Relaxed surfaces of MgCd3Te4 (I-42m)

Miller indices refer to the conventional cell with roughly a = 6.5 Å, c = 13.0 Å. A slab's termination, or an adsorbate's site, needn't be the most stable one. Unless it was free, the lattice is the bulk crystal's, which may come from another functional.

A (110) slab (9 Cd, 3 Mg and 12 Te atoms), relaxed in r2SCAN+rVV10 with the first 8 atoms held:
24
Lattice="7.9576 0 0 -2.6541 7.5019 0 0 0 25.8902" pbc="T T F"
Cd 3.979 0 11.81
Te 6.645 0.928 11.784
Cd -1.327 3.751 11.81
Te 1.339 4.679 11.836
Cd 0 0 14.107
Te 2.654 0.969 14.107
Mg 2.652 3.751 14.107
Te 5.275 4.677 14.107
Te 6.763 0.845 7.043
Te 1.434 4.612 6.989
Cd -0.951 3.484 7.812
Cd 1.702 7.237 7.812
Mg 7.91 0.034 9.427
Cd 2.579 3.802 9.416
Te 2.584 0.962 9.552
Te 5.258 4.745 9.552
Te 1.3 4.707 16.336
Te 6.603 0.958 16.396
Cd 3.91 0.045 16.501
Cd 6.566 3.801 16.501
Cd 3.034 3.48 18.128
Mg -2.295 7.248 18.155
Te 2.741 0.848 18.92
Te 5.418 4.635 18.92

A (102) slab (15 Cd, 5 Mg and 20 Te atoms), relaxed in r2SCAN+rVV10:
40
Lattice="6.4964 0 0 0 18.3765 0 0 0 23.6185" pbc="T T F"
Te 1.703 2.299 7.029
Te 1.668 6.898 6.963
Te 1.666 11.511 6.993
Te 1.661 16.062 6.996
Mg 0.355 13.786 7.748
Cd 0.377 0 7.79
Cd 0.373 4.599 7.793
Cd 0.365 9.199 7.767
Mg 3.114 2.296 9.413
Cd 3.065 6.905 9.396
Cd 3.071 11.493 9.42
Cd 3.065 16.072 9.423
Te 4.715 0.01 9.53
Te 4.707 4.587 9.527
Te 4.753 13.785 9.506
Te 4.741 9.194 9.555
Cd 6.382 0.002 11.809
Te 1.557 2.303 11.768
Cd 6.375 4.597 11.804
Te 1.513 6.921 11.8
Mg 6.364 9.19 11.809
Te 1.513 11.459 11.818
Cd 6.375 13.783 11.815
Te 1.557 16.077 11.85
Te 4.753 4.596 14.113
Te 4.741 9.186 14.064
Te 4.707 13.793 14.092
Te 4.715 18.371 14.088
Cd 3.065 2.308 14.196
Cd 3.071 6.888 14.198
Cd 3.065 11.476 14.222
Mg 3.114 16.085 14.206
Cd 0.377 0.004 15.828
Cd 0.373 13.782 15.826
Mg 0.355 4.595 15.87
Cd 0.365 9.182 15.851
Te 1.661 2.318 16.622
Te 1.666 6.87 16.626
Te 1.703 16.081 16.589
Te 1.668 11.483 16.655

A (001) slab (6 Cd, 2 Mg and 8 Te atoms), relaxed in r2SCAN+rVV10:
16
Lattice="6.4964 0 0 0 6.4964 0 0 0 27.3756" pbc="T T F"
Cd 0 3.248 8.729
Te 1.844 1.366 8.768
Te 4.652 5.13 8.768
Mg 0 0 10.418
Cd 3.248 3.248 10.42
Te 4.941 1.653 12.049
Te 1.555 4.843 12.049
Cd 3.248 0 13.581
Cd 0 3.248 13.795
Te 1.693 1.595 15.326
Te 4.804 4.902 15.326
Cd 0 0 16.956
Mg 3.248 3.248 16.957
Cd 3.248 0 18.646
Te 5.093 1.882 18.608
Te 1.404 4.614 18.608

A (103) slab (18 Cd, 6 Mg and 24 Te atoms), relaxed in r2SCAN+rVV10 with the first 18 atoms held:
48
Lattice="12.1544 0 0 3.4722 12.5202 0 0 0 25.1923" pbc="T T F"
Te 2.595 4.317 10.794
Te 4.331 10.577 10.794
Cd 5.21 5.297 11.22
Cd 6.946 11.557 11.22
Te 6.947 3.11 11.646
Te 8.683 9.37 11.646
Cd 9.551 4.093 12.121
Cd 11.287 10.353 12.121
Te 11.316 1.937 12.576
Te 13.052 8.197 12.576
Mg 1.738 2.889 13.022
Mg 3.474 9.149 13.022
Te 3.455 0.746 13.469
Te 5.191 7.006 13.469
Cd 6.079 1.685 13.923
Cd 7.815 7.945 13.923
Te 9.541 5.762 14.398
Te 11.277 12.022 14.398
Te 7.552 2.983 7.006
Te 12.111 1.462 7.838
Te 13.962 7.718 7.855
Cd 9.962 3.198 8.102
Te 6.064 6.384 8.733
Cd 12.94 9.993 8.698
Te 4.3 0.229 8.821
Cd 2.341 2.124 9.059
Cd 4.249 8.371 9.12
Mg 6.615 1.717 9.158
Te 10.429 5.503 9.806
Mg 8.322 7.256 9.926
Te 12.016 12.092 10.009
Cd 11.323 0.334 10.254
Cd 13.025 6.493 10.269
Cd 10.462 0.53 14.873
Cd 12.176 6.699 14.857
Te 3.744 10.97 15.12
Cd 4.497 4.922 15.189
Te 1.733 4.5 15.316
Cd 6.593 11.984 16.035
Mg 8.69 3.763 16.071
Mg 10.242 10.073 16.072
Te 7.666 9.403 16.315
Te 6.08 3.083 16.397
Cd 13.978 9.669 16.365
Cd 0.928 2.348 17.098
Te 10.336 1.963 17.261
Te 11.953 8.247 17.263
Te 2.83 0.916 18.289
